Relaxed structures: In0.5Ga0.5As0.5625P0.4375/In0.3125Al0.25Ga0.4375P on GaAs(001)

Each layer is strained to the substrate's lattice, and an alloy is one quasirandom cell.

A superlattice of the two layers (Al5As13Ga20In23P35), relaxed in r2SCAN:
96
Lattice="7.9917 0 0 0 7.9917 0 0 0 34.2317" pbc="T T T"
Ga 4 7.947 0.73
In 3.967 4.04 0.8
In 0.049 4.071 0.787
In 0.006 7.954 0.819
As 5.871 7.974 2.249
As 6.01 4.002 2.344
As 2.128 7.872 2.29
P 2.002 4.127 2.382
In 2.01 2.018 3.769
Ga 2.04 5.98 3.828
In 5.984 1.962 3.88
In 5.959 6.018 3.915
P 0.131 6.075 5.216
P 0.032 1.905 5.324
P 3.869 5.975 5.335
As 3.963 2.03 5.468
Ga 0.057 7.953 6.628
In 0.036 4.023 6.713
Ga 3.945 7.91 6.691
Ga 3.95 4.096 6.78
As 6.011 7.875 7.991
P 5.896 4.118 8.091
As 1.985 7.973 8.122
P 2.089 4.012 8.207
Ga 2.04 2.02 9.482
In 5.94 2.016 9.485
Ga 1.982 5.968 9.525
Ga 6.003 5.974 9.513
P 0.001 5.95 10.789
As 0.106 2.054 10.901
As 3.984 6.063 10.933
As 3.875 1.917 11.054
In 0.042 7.917 12.333
In 3.911 4.032 12.55
In 0.086 4.09 12.485
Ga 3.934 7.943 12.472
As 5.936 7.968 13.817
As 6.017 4.001 14.007
As 2.031 7.871 13.988
P 1.975 4.118 14.16
In 6.054 1.922 15.496
In 1.938 1.987 15.513
In 6 6.052 15.54
Ga 1.988 6.005 15.558
P 3.902 6.091 16.931
As 4.012 1.883 17.042
P 0.089 6.015 16.983
P 7.973 1.967 17.115
Al 7.988 4.029 18.316
In 4.011 4.065 18.407
Ga 0.01 7.942 18.383
Ga 3.987 7.899 18.424
P 1.868 3.999 19.702
P 6.005 7.857 19.729
P 1.988 7.965 19.693
P 6.133 4.121 19.767
In 6.032 1.992 21.135
In 1.956 1.993 21.188
In 1.951 5.977 21.223
Ga 6.047 5.989 21.201
P 4.007 2.102 22.621
P 4.101 5.89 22.552
P 7.975 1.989 22.741
P 7.891 6.001 22.69
Al 4.018 4.012 23.983
Al 7.971 4.004 24.001
In 4.01 7.975 23.98
Ga 7.971 7.982 23.998
P 1.998 4.009 25.296
P 5.995 3.996 25.323
P 6.098 0.002 25.386
P 1.888 7.986 25.362
Al 1.96 2.005 26.639
Ga 6.033 2.003 26.642
Ga 1.958 5.994 26.637
Ga 6.033 5.991 26.638
P 4.009 1.908 27.869
P 4 6.083 27.856
P 7.976 2.029 28.011
P 7.986 5.968 27.996
Ga 4.024 7.981 29.244
In 4.02 4.005 29.274
Ga 7.972 7.982 29.272
Al 7.966 4.01 29.356
P 2.012 0.004 30.499
P 1.924 3.991 30.647
P 5.988 7.921 30.62
P 6.061 4.086 30.754
In 2.008 1.947 32.087
In 5.992 1.969 32.146
In 2.01 6.043 32.073
Ga 5.991 6.041 32.079
P 7.901 6.033 33.45
P 4.092 6.081 33.513
P 0.034 1.998 33.611
P 3.97 1.91 33.658
